Relaxed structures from a DFT study of a free-standing 1.9 nm thick (110) film of RuAl (Pm-3m); 9 atomic layers, with 7.9 N atoms/nm² adsorbed in an ordered layer on the top face

They can include metastable forms, forms that only their symmetry keeps from distorting, and reference structures, such as a clean host or a free molecule. Many lattices were held, and may come from another functional.

A film (9 Al, 1 N and 9 Ru atoms), relaxed in PBEsol:
19
Lattice="2.983 0 0 0 4.2186 0 0 0 31.9" pbc="T T F"
Al 1.488 2.083 7.589
Ru 2.979 4.19 7.604
Ru 2.979 2.075 9.692
Al 1.487 4.186 9.684
Al 1.487 2.06 11.781
Ru 2.979 4.17 11.777
Ru 2.978 2.043 13.88
Al 1.487 4.154 13.881
Al 1.486 2.034 15.987
Ru 2.978 4.144 15.979
Ru 2.977 2.036 18.09
Al 1.486 4.142 18.075
Al 1.486 2.017 20.204
Ru 2.977 4.126 20.167
Al 1.486 4.129 22.192
Ru 2.977 2.02 22.359
Al 1.485 1.94 24.372
Ru 2.977 4.115 24.486
N 1.486 3.49 25.491

A film (9 Al, 1 N and 9 Ru atoms), relaxed in PBEsol:
19
Lattice="2.983 0 0 0 4.2186 0 0 0 31.9" pbc="T T F"
Ru 0.009 0.007 7.543
Al 1.5 2.116 7.53
Al 1.498 0.006 9.625
Ru 0.006 2.115 9.632
Ru 0.003 0.005 11.721
Al 1.494 2.114 11.72
Al 1.491 0.001 13.832
Ru 2.982 2.111 13.823
Ru 2.978 0.001 15.937
Al 1.487 2.11 15.927
Al 1.481 0 18.042
Ru 2.974 2.111 18.031
Ru 2.97 0.003 20.133
Al 1.479 2.112 20.147
Al 1.477 0.006 22.222
Ru 2.968 2.115 22.277
Al 1.476 2.119 24.287
Ru 2.967 0.01 24.717
N 2.967 0.016 26.362

A film (9 Al, 1 N and 9 Ru atoms), relaxed in PBEsol:
19
Lattice="2.983 0 0 0 4.2186 0 0 0 31.9" pbc="T T F"
Ru 0.005 0 7.601
Al 1.496 2.11 7.587
Al 1.499 0.005 9.684
Ru 0.007 2.114 9.686
Ru 0.011 0.007 11.78
Al 1.503 2.116 11.771
Al 1.509 0.002 13.889
Ru 0.017 2.111 13.869
Ru 0.023 0.001 15.994
Al 1.514 2.11 15.966
Al 1.518 0.003 18.107
Ru 0.027 2.114 18.065
Ru 0.03 0.011 20.213
Al 1.521 2.121 20.155
Ru 0.032 2.092 22.254
Al 1.523 4.2 22.332
Al 1.524 2.021 24.278
Ru 0.032 4.175 24.497
N 0.032 2.309 25.286

A film (9 Al, 1 N and 9 Ru atoms), relaxed in PBEsol:
19
Lattice="2.983 0 0 0 4.2186 0 0 0 31.9" pbc="T T F"
Al 1.502 2.096 7.566
Ru 0.01 4.205 7.577
Ru 0.014 2.081 9.668
Al 1.505 4.191 9.658
Al 1.51 2.074 11.758
Ru 0.019 4.181 11.753
Ru 0.026 2.061 13.862
Al 1.517 4.17 13.858
Al 1.525 2.051 15.974
Ru 0.034 4.162 15.955
Al 1.533 4.132 18.047
Ru 0.042 2.02 18.083
Ru 0.048 4.104 20.14
Al 1.54 1.999 20.215
Al 1.543 4.115 22.173
Ru 0.052 2.031 22.374
Ru 0.052 0.13 24.271
Al 1.545 2.303 24.737
N 0.053 1.423 25.577

A film (9 Al, 1 N and 9 Ru atoms), relaxed in PBEsol:
19
Lattice="2.983 0 0 0 4.2186 0 0 0 31.9" pbc="T T F"
Ru 2.982 0.012 7.58
Al 1.491 2.12 7.568
Ru 2.982 2.105 9.67
Al 1.491 4.216 9.66
Al 1.491 2.105 11.757
Ru 2.982 4.214 11.753
Ru 2.982 2.095 13.856
Al 1.491 4.203 13.858
Al 1.491 2.077 15.963
Ru 2.982 4.186 15.957
Ru 2.982 2.054 18.068
Al 1.491 4.166 18.055
Ru 2.982 4.17 20.149
Al 1.491 2.059 20.184
Al 1.491 4.158 22.175
Ru 2.982 2.047 22.341
Al 1.491 2.114 24.355
Ru 2.982 4.159 24.47
N 1.491 0.564 25.476

A film (9 Al, 1 N and 9 Ru atoms), relaxed in r2SCAN:
19
Lattice="2.983 0 0 0 4.2186 0 0 0 31.9" pbc="T T F"
Ru 2.982 4.212 7.526
Al 1.491 2.103 7.559
Ru 2.982 2.091 9.646
Al 1.491 4.202 9.623
Al 1.491 2.089 11.741
Ru 2.982 4.198 11.732
Al 1.491 4.192 13.842
Ru 2.982 2.084 13.851
Al 1.491 2.075 15.964
Ru 2.982 4.184 15.952
Ru 2.982 2.062 18.072
Al 1.491 4.175 18.063
Al 1.491 2.063 20.196
Ru 2.982 4.172 20.168
Al 1.491 4.162 22.202
Ru 2.982 2.052 22.361
Al 1.491 2.128 24.367
Ru 2.982 4.175 24.513
N 1.491 0.625 25.516
